Relaxed surfaces of UFe4Al8 (I4/mmm)

Miller indices refer to the conventional cell with roughly a = 8.7 Å, c = 5.0 Å. A slab's termination, or an adsorbate's site, needn't be the most stable one. Unless it was free, the lattice is the bulk crystal's, which may come from another functional.

A (100) slab (16 Al, 8 Fe and 2 U atoms, net moment 4.1 μB), relaxed in RPBE with the first 13 atoms held:
26
Lattice="5.0375 0 0 0 8.7834 0 0 0 22.8365" pbc="T T F"
Al 0 8.711 6.459
Al 0 4.329 6.913
Fe 1.178 2.063 7.394
Fe 3.86 2.063 7.394
Fe 1.186 6.579 7.365
Fe 3.852 6.579 7.365
Al 2.519 8.718 7.377
Al 2.519 4.345 7.819
U 0 0 9.474
Al 2.519 1.927 9.475
Al 0 3.014 9.485
Al 0 5.769 9.462
Al 2.519 6.856 9.472
Al 2.519 4.386 10.822
Al 2.519 0.022 11.381
Fe 1.249 2.22 11.653
Fe 3.788 2.22 11.653
Fe 1.258 6.598 11.677
Fe 3.779 6.598 11.677
Al 0 4.409 11.931
Al 0 0.044 12.52
Al 2.519 1.404 13.808
U 2.519 4.478 13.817
Al 0 2.571 13.933
Al 2.519 7.509 13.856
Al 0 6.314 13.956

A (100) slab (16 Al, 8 Fe and 2 U atoms, net moment 4.1 μB), relaxed in RPBE with the first 13 atoms held:
26
Lattice="5.0375 0 0 0 8.7834 0 0 0 22.8365" pbc="T T F"
Al 0 2.572 6.394
Al 0 6.319 6.383
Al 2.519 1.4 6.509
U 2.519 4.474 6.497
Al 2.519 7.504 6.471
Al 0 0.048 7.814
Al 0 4.417 8.398
Fe 1.259 2.22 8.667
Fe 3.778 2.22 8.667
Fe 1.259 6.611 8.667
Fe 3.778 6.611 8.667
Al 2.519 0.022 8.936
Al 2.519 4.395 9.485
Al 2.519 1.914 10.837
Al 0 3.034 10.802
Al 0 5.771 10.829
U 0 0.027 10.929
Al 2.519 6.871 10.876
Al 2.519 4.345 12.499
Fe 1.175 2.056 12.916
Fe 3.862 2.056 12.916
Fe 1.183 6.581 12.965
Fe 3.855 6.581 12.965
Al 2.519 8.717 12.984
Al 0 4.325 13.391
Al 0 8.709 13.912

A (100) slab with N added as an adsorbate (32 Al, 16 Fe, 1 N and 4 U atoms, net moment 7.7 μB), relaxed in RPBE with the first 26 atoms held:
53
Lattice="-10.075 0 0 -5.0375 -8.7834 0 0 0 22.8365" pbc="T T F"
Al -10.075 -0.072 6.459
Al -5.038 -0.072 6.459
Al -10.075 -4.455 6.913
Al -5.038 -4.455 6.913
Fe -11.253 -6.72 7.394
Fe -8.897 -6.72 7.394
Fe -6.215 -6.72 7.394
Fe -3.86 -6.72 7.394
Fe -11.261 -2.204 7.365
Fe -8.889 -2.204 7.365
Fe -6.223 -2.204 7.365
Fe -3.852 -2.204 7.365
Al -7.556 -0.066 7.377
Al -2.519 -0.066 7.377
Al -12.594 -4.438 7.819
Al -7.556 -4.438 7.819
Al -12.594 -6.856 9.475
Al -7.556 -6.856 9.475
Al -10.075 -5.769 9.485
Al -5.038 -5.769 9.485
Al -10.075 -3.014 9.462
Al -5.038 -3.014 9.462
Al -7.556 -1.927 9.472
Al -2.519 -1.927 9.472
U -5.038 0 9.474
U 0 0 9.474
Al -7.546 -4.393 10.861
Al -2.529 -4.393 10.861
Al -12.593 -8.759 11.39
Al -7.557 -8.759 11.39
Fe -11.326 -6.554 11.66
Fe -8.824 -6.554 11.661
Fe -6.276 -6.571 11.654
Fe -3.799 -6.571 11.653
Fe -8.82 -2.179 11.662
Fe -6.283 -2.171 11.653
Fe -3.791 -2.172 11.655
Fe -1.254 -2.178 11.662
Al -10.075 -4.368 11.939
Al -5.038 -4.372 11.948
Al -10.075 -8.696 12.489
Al -10.075 -0.004 12.493
Al -12.581 -7.394 13.824
Al -7.57 -7.394 13.824
Al -7.571 -1.297 13.847
Al -2.504 -1.296 13.847
Al -5.038 -6.318 13.895
Al -10.076 -6.167 13.944
U -7.429 -4.342 13.87
U -2.647 -4.341 13.869
Al -10.075 -2.545 13.948
Al -5.038 -2.388 13.889
N -5.036 -4.35 14.134

A (100) slab with O added as an adsorbate (32 Al, 16 Fe, 1 O and 4 U atoms, net moment 8 μB), relaxed in RPBE with the first 26 atoms held:
53
Lattice="-10.075 0 0 -5.0375 -8.7834 0 0 0 22.8365" pbc="T T F"
Al -10.075 -0.072 6.459
Al -5.038 -0.072 6.459
Al -10.075 -4.455 6.913
Al -5.038 -4.455 6.913
Fe -11.253 -6.72 7.394
Fe -8.897 -6.72 7.394
Fe -6.215 -6.72 7.394
Fe -3.86 -6.72 7.394
Fe -11.261 -2.204 7.365
Fe -8.889 -2.204 7.365
Fe -6.223 -2.204 7.365
Fe -3.852 -2.204 7.365
Al -7.556 -0.066 7.377
Al -2.519 -0.066 7.377
Al -12.594 -4.438 7.819
Al -7.556 -4.438 7.819
Al -12.594 -6.856 9.475
Al -7.556 -6.856 9.475
Al -10.075 -5.769 9.485
Al -5.038 -5.769 9.485
Al -10.075 -3.014 9.462
Al -5.038 -3.014 9.462
Al -7.556 -1.927 9.472
Al -2.519 -1.927 9.472
U -5.038 0 9.474
U 0 0 9.474
Al -7.557 -4.398 10.826
Al -2.529 -4.393 10.885
Al -12.594 -8.765 11.386
Al -7.56 -8.755 11.35
Fe -11.319 -6.576 11.647
Fe -6.286 -2.171 11.649
Fe -3.817 -2.142 11.622
Fe -8.83 -6.572 11.658
Fe -6.29 -6.574 11.672
Fe -3.791 -6.571 11.653
Fe -8.816 -2.185 11.662
Fe -1.283 -2.187 11.71
Al -10.081 -4.374 11.936
Al -5.034 -4.374 11.945
Al -10.064 -8.741 12.521
Al -5.026 -8.742 12.512
Al -12.597 -7.37 13.808
Al -7.576 -7.376 13.832
U -7.586 -4.334 13.82
Al -2.491 -1.235 13.816
Al -10.09 -6.221 13.939
Al -5.043 -6.204 13.932
U -2.509 -4.274 13.924
Al -10.026 -2.468 13.92
Al -5.12 -2.511 13.929
Al -7.561 -1.283 13.864
O -3.483 -2.511 14.846

A (100) slab (32 Al, 16 Fe and 4 U atoms, net moment 8.1 μB), relaxed in RPBE with the first 26 atoms held:
52
Lattice="-10.075 0 0 -5.0375 -8.7834 0 0 0 22.8365" pbc="T T F"
Al -10.075 -0.072 6.459
Al -5.038 -0.072 6.459
Al -10.075 -4.455 6.913
Al -5.038 -4.455 6.913
Fe -11.253 -6.72 7.394
Fe -8.897 -6.72 7.394
Fe -6.215 -6.72 7.394
Fe -3.86 -6.72 7.394
Fe -11.261 -2.204 7.365
Fe -8.889 -2.204 7.365
Fe -6.223 -2.204 7.365
Fe -3.852 -2.204 7.365
Al -7.556 -0.066 7.377
Al -2.519 -0.066 7.377
Al -12.594 -4.438 7.819
Al -7.556 -4.438 7.819
Al -12.594 -6.856 9.475
Al -7.556 -6.856 9.475
Al -10.075 -5.769 9.485
Al -5.038 -5.769 9.485
Al -10.075 -3.014 9.462
Al -5.038 -3.014 9.462
Al -7.556 -1.927 9.472
Al -2.519 -1.927 9.472
U -5.038 0 9.474
U 0 0 9.474
Al -12.596 -4.401 10.821
Al -7.557 -4.401 10.82
Al -12.595 -8.763 11.383
Al -7.556 -8.763 11.381
Fe -11.321 -6.567 11.649
Fe -8.829 -6.566 11.65
Fe -6.285 -6.565 11.652
Fe -3.791 -6.565 11.65
Fe -8.816 -2.19 11.68
Fe -6.3 -2.189 11.679
Fe -3.782 -2.185 11.677
Fe -1.266 -2.195 11.686
Al -10.076 -4.377 11.931
Al -5.038 -4.375 11.933
Al -10.075 -8.739 12.52
Al -5.038 -8.74 12.519
Al -12.594 -7.378 13.806
Al -7.558 -7.38 13.807
U -7.557 -4.309 13.816
U -2.515 -4.308 13.818
Al -10.075 -6.212 13.933
Al -5.038 -6.212 13.931
Al -7.557 -1.277 13.862
Al -2.523 -1.276 13.862
Al -10.075 -2.473 13.959
Al -5.038 -2.47 13.958
